Relaxed surfaces of Fe9Ni8Te4 (P4/m)

Miller indices refer to the conventional cell with roughly a = 9.2 Å, c = 3.7 Å. A slab's termination, or an adsorbate's site, needn't be the most stable one. Unless it was free, the lattice is the bulk crystal's, which may come from another functional.

A (100) slab (18 Fe, 16 Ni and 8 Te atoms, net moment 63.3 μB), relaxed in r2SCAN:
42
Lattice="3.7534 0 0 0 9.1932 0 0 0 31.1323" pbc="T T F"
Ni 0 5.443 7.424
Te 0 2.086 7.653
Fe 1.877 3.992 7.747
Te 0 7.805 8.274
Fe 1.877 5.941 9.028
Ni 0 4.143 9.389
Fe 1.877 2.375 9.702
Ni 0 0.722 9.927
Fe 1.877 8.172 10.268
Ni 0 6.303 10.62
Fe 1.877 4.51 11.028
Ni 0 2.763 11.394
Fe 1.877 0.971 11.656
Ni 0 8.44 11.866
Fe 1.877 6.68 12.228
Ni 0 4.903 12.694
Fe 1.877 3.218 13.108
Te 0 1.321 13.6
Te 0 7.115 14.134
Fe 1.877 5.211 14.496
Ni 0 3.636 14.83
Ni 0 5.558 16.303
Fe 1.877 3.982 16.636
Te 0 2.079 16.998
Te 0 7.872 17.532
Fe 1.877 5.975 18.024
Ni 0 4.29 18.438
Fe 1.877 2.513 18.904
Ni 0 0.753 19.267
Fe 1.877 8.222 19.476
Ni 0 6.43 19.738
Fe 1.877 4.683 20.104
Ni 0 2.89 20.513
Fe 1.877 1.021 20.864
Ni 0 8.471 21.205
Fe 1.877 6.818 21.431
Ni 0 5.05 21.744
Fe 1.877 3.252 22.104
Te 0 1.389 22.858
Fe 1.877 5.201 23.385
Te 0 7.107 23.479
Ni 0 3.75 23.708

A (121) slab (36 Fe, 32 Ni and 16 Te atoms, net moment 131.2 μB), relaxed in r2SCAN:
84
Lattice="9.9299 0 0 2.8376 11.5246 0 0 0 25.4163" pbc="T T F"
Te 8.845 5.945 6.789
Te 10.711 10.77 7.128
Fe 9.612 8.425 7.249
Te 4.447 5.3 7.379
Ni 5.555 7.59 7.769
Fe 6.751 9.697 7.924
Fe 11.065 6.69 8.019
Ni 4.941 0.795 8.204
Ni 12.03 8.917 8.317
Ni 6.775 5.499 8.522
Fe 5.619 3.216 8.627
Fe 7.857 7.789 8.7
Ni 3.443 7.035 8.924
Ni 8.896 10.189 8.892
Te 2.645 0.215 9.068
Fe 7.049 1.053 9.085
Fe 4.432 9.25 9.177
Ni 7.925 3.494 9.266
Fe 9.048 5.727 9.523
Ni 10.124 8.182 9.731
Te 9.557 1.595 9.868
Fe 11.231 10.561 9.914
Fe 5.773 7.299 10.027
Ni 6.911 9.595 10.297
Fe 5.138 0.393 10.509
Te 1.663 5.984 10.491
Fe 2.608 8.589 10.705
Ni 6.283 2.692 10.789
Fe 7.095 5.082 10.883
Ni 3.579 10.933 10.951
Ni 8.167 7.599 11.155
Fe 9.227 9.953 11.36
Ni 7.488 0.732 11.59
Ni 4.92 9.05 11.669
Fe 8.47 3.228 11.752
Fe 5.906 11.313 11.947
Te 4.098 2.377 12.021
Ni 9.402 5.612 11.987
Fe 10.453 7.942 12.177
Ni 11.575 10.269 12.416
Fe 9.781 1.09 12.624
Te 6.069 6.853 12.582
Te 1.025 3.625 12.834
Fe 7.243 9.388 12.792
Ni 5.448 0.209 13.001
Fe 6.571 2.536 13.24
Ni 7.622 4.866 13.43
Te 2.996 8.101 13.395
Fe 4.025 10.689 13.469
Ni 2.174 1.428 13.747
Fe 8.554 7.25 13.664
Ni 9.536 9.746 13.826
Fe 7.797 0.525 14.056
Ni 8.857 2.879 14.262
Fe 9.929 5.396 14.533
Ni 6.352 11.07 14.466
Ni 10.741 7.786 14.628
Fe 4.486 1.889 14.712
Te 5.431 4.493 14.925
Fe 11.886 10.085 14.907
Ni 10.113 0.882 15.119
Fe 1.321 3.179 15.39
Te 7.467 8.883 15.549
Fe 8.63 11.441 15.503
Ni 6.9 2.296 15.685
Fe 7.976 4.75 15.893
Fe 2.662 1.228 16.24
Ni 9.099 6.984 16.15
Fe 9.975 9.425 16.332
Te 4.449 10.263 16.349
Ni 8.128 0.289 16.525
Ni 3.65 3.443 16.492
Fe 9.166 2.689 16.716
Fe 11.405 7.261 16.789
Ni 10.249 4.979 16.894
Ni 4.994 1.561 17.099
Ni 12.082 9.683 17.212
Fe 5.959 3.788 17.397
Fe 0.343 0.781 17.493
Ni 1.539 2.888 17.648
Te 2.647 5.178 18.037
Fe 7.412 2.053 18.167
Te 9.151 11.233 18.289
Te 8.179 4.533 18.627

A (321) slab (45 Fe, 40 Ni and 20 Te atoms, net moment 162.9 μB), relaxed in r2SCAN:
105
Lattice="11.8688 0 0 4.7467 12.6722 0 0 0 22.8734" pbc="T T F"
Te 10.514 11.122 6.268
Te 5.926 5.111 6.814
Te 4.204 10.08 6.826
Te 12.585 5.727 6.9
Ni 7.477 0.307 7.279
Fe 6.816 2.587 7.29
Ni 4.229 3.043 7.331
Ni 9.042 9.116 7.313
Fe 6.682 9.357 7.347
Fe 8.144 11.426 7.343
Ni 5.712 12.02 7.341
Fe 15.054 12.536 7.336
Fe 5.065 0.747 7.381
Fe 11.888 1.664 7.417
Ni 9.314 2.113 7.398
Fe 1.777 3.413 7.436
Ni 10.898 3.925 7.432
Fe 8.467 4.5 7.42
Fe 10.013 6.309 7.377
Ni 7.674 7.012 7.377
Ni 2.594 1.148 7.469
Te 3.405 7.132 9.07
Fe 7.886 1.796 9.268
Ni 5.366 2.31 9.296
Fe 4.42 4.612 9.266
Ni 13.654 5.053 9.337
Fe 6.105 6.556 9.315
Te 10.375 8.129 9.307
Fe 7.656 8.463 9.298
Ni 5.167 9.026 9.319
Ni 6.684 10.916 9.296
Fe 16.088 11.391 9.345
Te 13.367 11.821 9.269
Fe 1.093 0.667 9.363
Ni 10.437 1.205 9.398
Fe 2.835 2.697 9.394
Ni 12.071 3.125 9.445
Fe 9.537 3.633 9.444
Ni 6.985 4.179 9.367
Fe 11.214 5.521 9.421
Ni 8.649 6.041 9.438
Te 3.801 0.097 9.662
Fe 5.435 3.856 11.345
Te 12.906 9.143 11.299
Ni 11.461 0.25 11.402
Te 6.378 1.318 11.438
Ni 2.933 4.322 11.351
Fe 7.12 5.67 11.437
Ni 4.54 6.207 11.355
Fe 13.84 6.603 11.377
Ni 6.18 8.057 11.404
Fe 3.695 8.639 11.366
Te 7.862 10.021 11.435
Fe 5.21 10.512 11.409
Fe 9.03 0.827 11.464
Fe 10.546 2.701 11.507
Ni 8.06 3.283 11.47
Fe 12.269 4.737 11.497
Ni 9.7 5.132 11.518
Ni 11.307 7.018 11.523
Fe 8.805 7.484 11.528
Ni 14.648 11.09 11.472
Te 1.334 2.197 11.574
Te 10.439 11.243 13.211
Ni 5.591 5.299 13.435
Fe 4.703 7.706 13.429
Ni 14.038 8.214 13.429
Fe 3.026 5.819 13.452
Ni 12.455 6.287 13.537
Ni 7.255 7.16 13.507
Fe 11.405 8.642 13.479
Ni 3.803 10.135 13.475
Fe 13.147 10.673 13.51
Fe 14.768 12.621 13.528
Ni 7.556 0.424 13.578
Ni 9.074 2.313 13.555
Fe 6.584 2.877 13.576
Te 3.865 3.21 13.566
Fe 8.135 4.784 13.558
Fe 9.821 6.728 13.608
Ni 8.874 9.03 13.577
Fe 6.354 9.544 13.605
Te 5.62 12.19 13.604
Te 10.835 4.207 13.803
Ni 3.342 7.415 15.441
Fe 12.464 7.927 15.438
Ni 11.646 10.192 15.404
Fe 7.558 1.983 15.526
Ni 6.566 4.328 15.496
Fe 4.227 5.031 15.497
Fe 5.773 6.839 15.454
Ni 10.012 8.297 15.542
Ni 4.927 9.227 15.475
Fe 14.221 9.675 15.456
Fe 9.175 10.592 15.492
Fe 15.802 11.476 15.537
Ni 13.275 11.992 15.532
Fe 10.843 12.585 15.53
Ni 5.198 2.224 15.56
Fe 7.424 8.753 15.583
Ni 6.763 11.033 15.595
Te 10.036 1.26 16.047
Te 13.524 5.613 15.973
Te 8.314 6.229 16.059
Te 3.726 0.217 16.606

A (221) slab (45 Fe, 40 Ni and 20 Te atoms, net moment 162.5 μB), relaxed in r2SCAN with the first 38 atoms held:
105
Lattice="11.8688 0 0 4.748 10.8777 0 0 0 26.4446" pbc="T T F"
Fe 6.746 0.188 10.991
Ni 10.081 9.048 11.216
Ni 4.16 0.275 11.415
Fe 7.495 9.135 11.64
Te 6.051 6.854 11.669
Fe 1.62 0.398 11.905
Te 3.165 2.631 11.943
Ni 4.895 9.213 12.044
Fe 3.387 7.112 12.125
Ni 13.785 4.982 12.224
Fe 12.366 2.781 12.327
Ni 10.961 0.557 12.43
Fe 14.242 9.323 12.544
Ni 12.776 7.212 12.659
Fe 11.37 4.988 12.761
Ni 9.951 2.786 12.864
Fe 8.48 0.656 12.963
Ni 11.72 9.434 13.044
Te 8.702 5.138 13.145
Fe 10.248 7.37 13.183
Te 5.816 0.915 13.419
Fe 9.12 9.512 13.448
Ni 7.707 7.493 13.674
Ni 6.534 9.599 13.872
Te 3.677 5.3 14.126
Fe 5.121 7.58 14.097
Te 0.791 1.077 14.4
Fe 15.863 9.722 14.362
Ni 14.39 7.659 14.501
Fe 12.882 5.558 14.583
Ni 11.411 3.428 14.681
Fe 9.992 1.227 14.784
Ni 13.335 9.881 14.887
Fe 11.868 7.769 15.001
Ni 10.402 5.657 15.116
Fe 8.996 3.434 15.218
Ni 7.577 1.232 15.321
Fe 10.854 9.98 15.42
Te 6.327 3.412 7.155
Ni 4.725 1.406 7.419
Fe 7.997 10.353 7.427
Ni 6.497 8.031 7.576
Fe 2.269 1.58 7.787
Ni 3.869 3.7 7.834
Fe 5.305 5.802 7.933
Fe 4.221 8.17 7.932
Te 13.413 8.262 7.89
Ni 5.6 10.313 7.888
Te 10.755 3.899 8.127
Ni 2.914 5.964 8.067
Ni 11.709 1.579 8.257
Fe 13.371 3.925 8.267
Fe 15.01 10.418 8.329
Fe 9.194 1.694 8.632
Ni 12.504 10.513 8.798
Ni 6.623 1.715 9.006
Te 8.542 8.307 9.051
Fe 9.978 10.591 9.151
Fe 4.015 1.933 9.526
Fe 5.778 8.703 9.715
Ni 7.271 10.76 9.657
Ni 4.294 6.637 9.873
Ni 1.449 2.141 10.046
Fe 3.04 4.436 9.969
Fe 11.847 0.027 10.137
Ni 15.097 8.823 10.227
Fe 13.743 6.594 10.251
Ni 12.248 4.364 10.397
Fe 10.797 2.316 10.494
Ni 9.329 0.173 10.612
Te 11.089 6.674 10.659
Fe 12.63 8.921 10.674
Te 8.096 2.573 10.944
Te 6.265 3.563 15.474
Ni 9.333 7.894 15.489
Fe 7.791 5.828 15.579
Te 8.156 10.321 15.935
Fe 6.712 8.014 15.958
Ni 5.3 5.952 16.11
Ni 4.201 8.119 16.394
Fe 2.739 5.991 16.525
Te 13.173 3.597 16.642
Ni 12.01 6.079 16.893
Fe 13.53 8.171 16.857
Fe 10.518 3.893 17.023
Te 15.071 10.484 17.002
Ni 9.063 1.845 17.091
Fe 12.379 10.432 17.229
Ni 10.937 8.341 17.333
Fe 9.479 6.144 17.356
Fe 6.656 1.88 17.535
Ni 7.989 4.034 17.462
Fe 8.499 8.315 17.733
Ni 10.026 10.73 17.652
Ni 6.993 6.26 17.84
Fe 5.519 4.241 17.961
Fe 4.272 6.432 18.293
Ni 3.088 4.332 18.355
Ni 13.683 6.423 18.679
Te 5.954 8.419 18.657
Fe 12.178 4.557 18.861
Te 4.449 2.067 18.985
Fe 11.005 6.574 19.116
Te 12.538 8.618 19.414
Te 9.538 4.38 19.532

A (221) slab (45 Fe, 40 Ni and 20 Te atoms, net moment 163.6 μB), relaxed in r2SCAN:
105
Lattice="11.8688 0 0 4.748 10.8777 0 0 0 26.3469" pbc="T T F"
Te 4.958 4.149 6.78
Te 8.267 8.652 7.013
Fe 9.736 10.764 7.452
Fe 3.621 2.029 7.626
Ni 7.211 10.776 7.932
Ni 5.882 1.953 8.043
Fe 5.735 8.7 8.029
Ni 4.224 6.327 8.087
Fe 2.781 4.284 8.244
Ni 1.4 2.112 8.423
Fe 4.751 10.835 8.437
Te 11.12 6.633 8.524
Fe 13.78 6.581 8.544
Ni 15.196 8.673 8.527
Te 8.38 2.305 8.641
Ni 12.29 4.338 8.711
Fe 10.96 2.245 8.839
Fe 12.716 8.806 8.949
Ni 14.182 10.854 8.877
Fe 6.917 0.096 9.197
Ni 10.137 9.007 9.221
Ni 4.285 0.336 9.599
Te 6.109 6.732 9.815
Fe 7.608 9.052 9.757
Fe 1.719 0.407 10.164
Te 3.305 2.669 10.319
Fe 3.423 7.083 10.331
Ni 4.972 9.173 10.297
Ni 13.809 4.981 10.463
Fe 12.431 2.793 10.638
Ni 11.028 0.546 10.703
Ni 12.782 7.189 10.845
Fe 14.292 9.303 10.781
Fe 11.377 5.035 10.904
Ni 9.899 2.779 11.001
Fe 8.546 0.702 11.1
Te 8.72 5.089 11.225
Fe 10.279 7.355 11.234
Ni 11.756 9.414 11.192
Fe 9.202 9.502 11.54
Te 5.942 0.925 11.594
Ni 7.741 7.468 11.787
Ni 6.618 9.582 12.031
Fe 5.157 7.563 12.272
Te 3.629 5.328 12.387
Fe 15.908 9.708 12.62
Te 0.845 1.053 12.655
Ni 14.382 7.657 12.73
Ni 11.351 3.419 12.838
Fe 12.831 5.545 12.766
Fe 10.027 1.225 12.979
Ni 13.366 9.883 13.086
Fe 11.868 7.769 13.173
Ni 10.37 5.655 13.261
Fe 8.961 3.435 13.368
Ni 7.638 1.242 13.509
Ni 9.354 7.881 13.617
Fe 10.905 9.993 13.581
Te 6.274 3.607 13.692
Fe 7.829 5.83 13.727
Te 8.239 10.21 13.96
Fe 6.711 7.975 14.075
Ni 5.249 5.956 14.316
Ni 4.126 8.07 14.56
Te 13.046 3.735 14.752
Fe 2.666 6.037 14.807
Fe 13.457 8.183 15.113
Te 15.016 10.449 15.122
Fe 10.442 3.958 15.247
Ni 11.98 6.124 15.155
Ni 9.089 1.882 15.346
Fe 12.359 10.503 15.443
Ni 10.954 8.349 15.501
Ni 7.96 4.114 15.644
Fe 9.444 6.236 15.566
Fe 6.557 1.868 15.709
Ni 9.928 10.557 15.884
Te 3.814 1.991 16.028
Ni 6.896 6.365 16.05
Fe 8.444 8.455 16.016
Fe 5.401 4.254 16.183
Te 5.759 8.806 16.532
Fe 4.26 6.487 16.59
Ni 2.835 4.324 16.748
Fe 12.071 4.565 17.15
Ni 13.6 6.531 17.126
Fe 11.02 6.732 17.398
Fe 8.028 2.416 17.508
Ni 9.555 4.685 17.469
Ni 6.699 0.323 17.635
Te 10.608 2.356 17.706
Ni 8.54 6.866 17.82
Te 12.616 8.905 17.823
Fe 9.956 8.958 17.803
Ni 5.719 2.548 17.924
Fe 7.117 4.703 17.91
Fe 4.339 0.376 18.103
Ni 1.238 2.707 18.304
Fe 6.132 6.838 18.318
Ni 7.643 9.211 18.26
Ni 4.656 4.762 18.415
Fe 3.498 2.631 18.72
Fe 2.131 4.774 18.895
Te 3.6 6.886 19.334
Te 2.161 0.512 19.567

A (211) slab (36 Fe, 32 Ni and 16 Te atoms, net moment 131 μB), relaxed in r2SCAN with the first 32 atoms held:
84
Lattice="9.9299 0 0 -2.8376 11.5246 0 0 0 25.2894" pbc="T T F"
Ni -0.178 1.467 10.709
Fe 1.304 5.597 10.887
Ni 4.956 11.47 10.857
Fe -0.503 3.991 11.176
Te 2.977 9.696 11.185
Ni 0.872 8.153 11.274
Fe 7.354 2.324 11.375
Fe 5.412 0.82 11.518
Ni -0.874 6.516 11.619
Te 6.952 4.973 11.708
Fe 0.502 10.678 11.717
Ni 4.973 3.199 12.036
Fe -1.305 9.072 12.006
Ni 3.014 1.677 12.184
Ni 1.084 0.115 12.377
Te 6.145 9.949 12.615
Fe 2.646 4.141 12.674
Fe 0.709 2.62 12.832
Fe 8.701 1.099 12.991
Te 2.364 6.816 13.049
Ni 0.333 5.125 13.288
Ni 8.334 3.563 13.481
Ni 6.374 2.041 13.629
Fe -0.115 7.692 13.659
Fe 8.008 6.086 13.948
Te 4.395 0.267 13.957
Ni -0.547 10.249 14.046
Fe 5.935 4.42 14.147
Fe 3.993 2.916 14.29
Ni 7.638 8.611 14.391
Fe 1.92 1.249 14.489
Te 5.533 7.068 14.48
Te 3.887 8.64 6.952
Te 5.084 2.147 7.147
Fe 2.728 11.088 7.244
Fe 0.55 10.075 7.486
Fe -1.359 8.629 7.677
Ni 3.067 0.891 7.905
Ni 6.182 9.501 8.071
Ni -1.691 10.952 8.089
Fe 2.738 3.323 8.234
Fe 0.881 1.882 8.483
Fe 8.829 0.31 8.628
Te 8.413 2.999 8.719
Ni 2.168 6.209 8.713
Fe 1.95 8.654 8.847
Ni 0.587 4.44 8.902
Fe 4.097 10.265 8.956
Ni 6.425 1.182 9.203
Fe -0.004 6.993 9.231
Ni 1.626 11.127 9.476
Ni -0.343 9.53 9.657
Te 7.346 7.725 9.783
Fe 4.147 2.093 9.879
Fe 2.113 0.53 10.111
Te 3.858 4.823 10.14
Fe 7.227 10.479 10.199
Ni 1.792 3.046 10.537
Ni 3.614 5.286 14.783
Fe 7.158 11.182 14.767
Ni 1.649 3.733 14.931
Ni -0.356 2.231 15.124
Fe 1.301 6.264 15.372
Te 7.517 0.558 15.532
Fe -0.639 4.719 15.508
Fe 7.254 3.224 15.763
Ni -1.092 7.141 16.041
Ni 6.913 5.632 16.166
Te 0.808 8.834 16.199
Ni 4.931 4.018 16.385
Fe -1.565 9.917 16.363
Fe 6.67 8.117 16.683
Ni 0.717 0.832 16.786
Fe 4.731 6.383 16.948
Te 2.927 2.172 16.98
Fe 2.677 4.903 16.953
Ni 6.18 10.509 16.986
Fe 0.632 3.436 17.177
Ni 2.603 7.293 17.246
Fe 8.615 2.142 17.472
Ni 0.555 5.846 17.488
Ni 8.495 4.615 17.698
Te 4.623 8.734 18.211
Te 6.376 3.605 18.398

A (211) slab (36 Fe, 32 Ni and 16 Te atoms, net moment 130.7 μB), relaxed in r2SCAN with the first 33 atoms held:
84
Lattice="9.9299 0 0 -2.8376 11.5246 0 0 0 25.1095" pbc="T T F"
Ni 1.752 3.029 10.574
Ni -0.178 1.467 10.768
Fe 1.304 5.597 10.945
Ni 4.956 11.47 10.916
Fe -0.503 3.991 11.235
Te 2.977 9.696 11.243
Ni 0.872 8.153 11.333
Fe 7.354 2.324 11.434
Fe 5.412 0.82 11.576
Ni -0.874 6.516 11.677
Te 6.952 4.973 11.767
Fe 0.502 10.678 11.775
Ni 4.973 3.199 12.094
Fe -1.305 9.072 12.065
Ni 3.014 1.677 12.242
Ni 1.084 0.115 12.436
Fe 2.646 4.141 12.732
Te 6.145 9.949 12.674
Fe 0.709 2.62 12.891
Fe 8.701 1.099 13.049
Te 2.364 6.816 13.108
Ni 0.333 5.125 13.346
Ni 8.334 3.563 13.54
Ni 6.374 2.041 13.688
Fe -0.115 7.692 13.717
Te 4.395 0.267 14.015
Fe 8.008 6.086 14.007
Ni -0.547 10.249 14.105
Fe 5.935 4.42 14.206
Fe 3.993 2.916 14.348
Ni 7.638 8.611 14.449
Fe 1.92 1.249 14.547
Te 5.533 7.068 14.539
Te 0.535 6.18 6.915
Te 3.956 8.741 6.937
Te 5.057 2.171 7.205
Fe 2.787 11.126 7.297
Fe 0.551 10.178 7.515
Fe -0.928 8.339 7.659
Ni 3.043 0.928 7.98
Ni 6.221 9.53 8.095
Ni -1.691 10.871 8.126
Fe 2.71 3.345 8.286
Fe 0.855 1.831 8.534
Fe 8.799 0.298 8.681
Ni 2.261 6.078 8.71
Te 8.355 2.945 8.807
Fe 1.864 8.589 8.829
Ni 0.54 4.398 8.892
Fe 4.124 10.232 9.014
Ni 6.394 1.171 9.275
Fe 0.01 6.923 9.405
Ni 1.625 11.095 9.518
Te 7.391 7.836 9.732
Ni -0.362 9.534 9.72
Fe 4.131 2.103 9.936
Fe 2.114 0.519 10.164
Te 3.855 4.849 10.203
Fe 7.236 10.519 10.26
Ni 3.612 5.281 14.839
Fe 7.149 11.174 14.826
Ni 1.649 3.731 14.978
Ni -0.345 2.201 15.157
Fe 1.296 6.246 15.466
Te 7.467 0.546 15.601
Fe -0.656 4.694 15.573
Fe 7.249 3.199 15.84
Ni -1.086 7.142 16.09
Ni 6.904 5.599 16.225
Te 0.805 8.837 16.25
Ni 4.994 3.995 16.414
Fe -1.573 9.892 16.422
Ni 0.825 0.808 16.803
Fe 6.669 8.069 16.756
Fe 2.68 4.889 17.021
Fe 4.691 6.371 16.962
Ni 6.176 10.501 17.023
Te 3.044 2.219 17.067
Fe 0.646 3.378 17.203
Ni 2.529 7.245 17.368
Fe 8.724 2.01 17.471
Ni 0.465 5.736 17.561
Ni 8.348 4.396 17.69
Te 4.6 8.705 18.244
